Relaxed crystal structures

ScNi12Sn3 (P4/mmm), relaxed in r2SCAN:
{"group": "P4/mmm", "cell": {"a": 3.694, "c": 14.66}, "sites": [["Sc", "1a", 0, 0, 0], ["Ni", "1c", 0.5, 0.5, 0], ["Ni", "1d", 0.5, 0.5, 0.5], ["Ni", "2h", 0.5, 0.5, 0.2506], ["Ni", "4i", 0, 0.5, 0.1246], ["Ni", "4i", 0, 0.5, 0.3746], ["Sn", "1b", 0, 0, 0.5], ["Sn", "2g", 0, 0, 0.2493]]}

V12Ga3Ge (Pmmm), relaxed in r2SCAN:
{"group": "Pmmm", "cell": {"a": 4.754, "b": 4.76, "c": 9.492}, "sites": [["V", "2m", 0, 0.2498, 0], ["V", "2n", 0, 0.2518, 0.5], ["V", "2s", 0.5, 0, 0.1228], ["V", "2s", 0.5, 0, 0.3735], ["V", "4x", 0.2506, 0.5, 0.2518], ["Ga", "1f", 0.5, 0.5, 0], ["Ga", "2q", 0, 0, 0.2507], ["Ge", "1h", 0.5, 0.5, 0.5]]}
